Relaxed crystal structures

Ni2FeF7 (P4/mmm), relaxed in r2SCAN+U:
{"group": "P4/mmm", "cell": {"a": 5.954, "c": 3.814}, "sites": [["Ni", "2e", 0, 0.5, 0.5], ["Fe", "1b", 0, 0, 0.5], ["F", "1a", 0, 0, 0], ["F", "2f", 0, 0.5, 0], ["F", "4k", 0.2303, 0.2303, 0.5]]}

Ni2FeF7 (C2/c), relaxed in r2SCAN+U:
{"group": "C2/c", "cell": {"a": 12.303, "b": 5.082, "c": 7.269, "beta": 93.95}, "sites": [["Fe", "4a", 0, 0, 0], ["Ni", "8f", 0.2928, 0.0049, 0.4181], ["F", "4e", 0, 0.133, 0.25], ["F", "8f", 0.0688, 0.3105, 0.5944], ["F", "8f", 0.1463, 0.8337, 0.4719], ["F", "8f", 0.2161, 0.3352, 0.3296]]}

Ni2FeF7 (C2221), relaxed in r2SCAN+U:
{"group": "C222_1", "cell": {"a": 20.801, "b": 4.728, "c": 4.619}, "sites": [["Ni", "4a", 0.1377, 0, 0], ["Ni", "4a", 0.2857, 0, 0], ["Fe", "4a", 0.4357, 0, 0], ["F", "4b", 0, 0.3385, 0.25], ["F", "8c", 0.1395, 0.3241, 0.2844], ["F", "8c", 0.2871, 0.3188, 0.2864], ["F", "8c", 0.4266, 0.3084, 0.2573]]}

Ni2FeF7 (P-1), relaxed in r2SCAN+U:
{"group": "P-1", "cell": {"a": 9.012, "b": 4.765, "c": 5.491, "alpha": 90.29, "beta": 89, "gamma": 74.21}, "sites": [["Ni", "1a", 0, 0, 0], ["Ni", "1g", 0, 0.5, 0.5], ["Fe", "2i", 0.3071, 0.8377, 0.3011], ["Ni", "2i", 0.2944, 0.3495, 0.8011], ["F", "2i", 0.5024, 0.0854, 0.7499], ["F", "2i", 0.6478, 0.4984, 0.8957], ["F", "2i", 0.7883, 0.933, -0.0045], ["F", "2i", 0.9228, 0.3727, 0.192], ["F", "2i", 0.083, 0.7896, 0.3084], ["F", "2i", 0.2096, 0.2056, 0.4924], ["F", "2i", 0.3492, 0.6451, 0.5976]]}

Ni2FeF7 (P-1), relaxed in r2SCAN+U:
{"group": "P-1", "cell": {"a": 34.833, "b": 4.807, "c": 5.473, "alpha": 90.07, "beta": 88.15, "gamma": 89.9}, "sites": [["Ni", "1a", 0, 0, 0], ["Ni", "1g", 0, 0.5, 0.5], ["Ni", "2i", 0.073, -0.0013, 0.2962], ["Ni", "2i", 0.073, 0.4988, 0.7963], ["Ni", "2i", 0.1459, -0.0026, 0.5927], ["Ni", "2i", 0.1459, 0.4977, 0.0928], ["Ni", "2i", 0.2188, -0.0051, 0.8893], ["Ni", "2i", 0.2188, 0.4969, 0.3904], ["Fe", "2i", 0.2945, 0.9907, 0.1865], ["Ni", "2i", 0.2925, 0.4999, 0.6857], ["Fe", "2i", 0.3946, 0.4998, 0.5854], ["Fe", "2i", 0.3962, 0.002, 0.0838], ["Fe", "1d", 0.5, 0, 0], ["Fe", "1h", 0.5, 0.5, 0.5], ["F", "2i", 0.9789, 0.3161, 0.203], ["F", "2i", 0.0211, 0.8154, 0.2969], ["F", "2i", 0.0519, 0.315, 0.4991], ["F", "2i", 0.094, 0.8149, 0.5938], ["F", "2i", 0.125, 0.3151, 0.7946], ["F", "2i", 0.1666, 0.817, 0.8928], ["F", "2i", 0.1982, 0.3172, 0.0896], ["F", "2i", 0.2393, 0.8275, 0.1972], ["F", "2i", 0.2711, 0.3113, 0.3773], ["F", "2i", 0.3051, 0.8273, 0.4843], ["F", "2i", 0.3439, 0.3543, 0.6268], ["F", "2i", 0.3815, 0.8177, 0.788], ["F", "2i", 0.4095, 0.318, 0.885], ["F", "2i", 0.4479, 0.865, 0.0418], ["F", "2i", 0.4864, 0.317, 0.1997], ["F", "2i", 0.9481, 0.8167, 0.0008], ["F", "2i", 0.906, 0.3183, 0.906], ["F", "2i", 0.875, 0.819, 0.7052], ["F", "2i", 0.8332, 0.3214, 0.608], ["F", "2i", 0.8018, 0.8244, 0.4109], ["F", "2i", 0.7619, 0.3348, 0.3035], ["F", "2i", 0.7287, 0.826, 0.108], ["F", "2i", 0.694, 0.3212, 0.0085], ["F", "2i", 0.6567, 0.851, 0.8736], ["F", "2i", 0.6188, 0.3088, 0.7131], ["F", "2i", 0.5906, 0.8131, 0.6184], ["F", "2i", 0.5525, 0.3697, 0.4574], ["F", "2i", 0.5134, 0.8174, 0.3001]]}

Ni2FeF7 (P21212), relaxed in r2SCAN+U:
{"group": "P2_12_12", "cell": {"a": 4.75, "b": 4.607, "c": 41.513}, "sites": [["Fe", "2a", 0, 0, 0.0175], ["Fe", "2b", 0, 0.5, 0.0848], ["Fe", "2b", 0, 0.5, 0.8802], ["Fe", "2a", 0, 0, 0.8142], ["Ni", "2a", 0, 0, 0.2226], ["Ni", "2a", 0, 0, 0.7393], ["Ni", "2a", 0, 0, 0.297], ["Ni", "2a", 0, 0, 0.6659], ["Ni", "2a", 0, 0, 0.3709], ["Ni", "2a", 0, 0, 0.5922], ["Ni", "2a", 0, 0, 0.4447], ["Ni", "2a", 0, 0, 0.5184], ["F", "4c", 0.3247, 0.251, 0.0145], ["F", "4c", 0.8548, 0.2501, 0.0511], ["F", "4c", 0.3238, 0.2479, 0.0878], ["F", "4c", 0.8225, 0.2531, 0.1168], ["F", "4c", 0.3471, 0.2471, 0.1534], ["F", "4c", 0.81, 0.2448, 0.1904], ["F", "4c", 0.3243, 0.2835, 0.2234], ["F", "4c", 0.8167, 0.2117, 0.2602], ["F", "4c", 0.3144, 0.2906, 0.2973], ["F", "4c", 0.8127, 0.2075, 0.334], ["F", "4c", 0.3117, 0.2934, 0.371], ["F", "4c", 0.8111, 0.2059, 0.4078], ["F", "4c", 0.3108, 0.2944, 0.4447], ["F", "4c", 0.8106, 0.2054, 0.4816]]}

Ni2FeF7 (C2221), relaxed in r2SCAN+U:
{"group": "C222_1", "cell": {"a": 19.637, "b": 5.049, "c": 4.561}, "sites": [["Ni", "4a", 0.1353, 0, 0], ["Ni", "4a", 0.7194, 0, 0], ["Fe", "4a", 0.43, 0, 0], ["F", "4b", 0, 0.3538, 0.25], ["F", "8c", 0.1428, 0.3366, 0.2437], ["F", "8c", 0.2872, 0.3338, 0.2682], ["F", "8c", 0.4257, 0.3091, 0.2352]]}

Ni2FeF7 (P21/c), relaxed in r2SCAN+U:
{"group": "P2_1/c", "cell": {"a": 24.824, "b": 5.087, "c": 7.302, "beta": 94.76}, "sites": [["Fe", "4e", 0.054, 0.7562, 0.7797], ["Fe", "4e", 0.1608, 0.2388, 0.344], ["Ni", "4e", 0.2649, 0.7483, 0.9294], ["Ni", "4e", 0.3059, 0.251, 0.765], ["Ni", "4e", 0.4076, 0.7496, 0.3652], ["Ni", "4e", 0.4492, 0.2503, 0.1995], ["F", "4e", 0.0127, 0.0623, 0.699], ["F", "4e", 0.0542, 0.6326, 0.5311], ["F", "4e", 0.0933, 0.0576, 0.3609], ["F", "4e", 0.1208, 0.5509, 0.2609], ["F", "4e", 0.1625, 0.1252, 0.092], ["F", "4e", 0.1964, 0.5672, 0.9403], ["F", "4e", 0.2327, 0.0852, 0.8175], ["F", "4e", 0.2696, 0.5848, 0.6781], ["F", "4e", 0.3031, 0.0846, 0.5163], ["F", "4e", 0.3356, 0.5792, 0.3835], ["F", "4e", 0.378, 0.082, 0.2461], ["F", "4e", 0.4115, 0.5838, 0.1145], ["F", "4e", 0.4454, 0.0832, 0.9504], ["F", "4e", 0.4788, 0.5816, 0.8192]]}

Ni2FeF7 (P21), relaxed in r2SCAN+U:
{"group": "P2_1", "cell": {"a": 7.569, "b": 4.689, "c": 7.548, "beta": 119.53}, "sites": [["Fe", "2a", 0.8777, 0, 0.2723], ["Ni", "2a", 0.4091, 0.0018, 0.1305], ["Ni", "2a", 0.7107, -0.0055, 0.5915], ["F", "2a", 0.6778, 0.192, 0.3353], ["F", "2a", 0.087, 0.2634, 0.4765], ["F", "2a", 0.5235, 0.2644, 0.6211], ["F", "2a", 0.9436, 0.2537, 0.7472], ["F", "2a", 0.3719, 0.2728, 0.901], ["F", "2a", 0.8119, 0.26, 0.0643], ["F", "2a", 0.2445, 0.2554, 0.1863]]}

Ni2FeF7 (P21212), relaxed in r2SCAN+U:
{"group": "P2_12_12", "cell": {"a": 4.608, "b": 4.744, "c": 20.776}, "sites": [["Ni", "2a", 0, 0, 0.0366], ["Ni", "2a", 0, 0, 0.1834], ["Ni", "2a", 0, 0, 0.7404], ["Ni", "2a", 0, 0, 0.8891], ["Fe", "2a", 0, 0, 0.3332], ["Fe", "2b", 0, 0.5, 0.535], ["F", "4c", 0.2103, 0.1847, 0.1103], ["F", "4c", 0.2091, 0.1857, 0.963], ["F", "4c", 0.2122, 0.1827, 0.8156], ["F", "4c", 0.2166, 0.1754, 0.258], ["F", "4c", 0.2457, 0.6783, 0.4709], ["F", "4c", 0.2449, 0.1897, 0.676], ["F", "4c", 0.247, 0.6532, 0.6021]]}
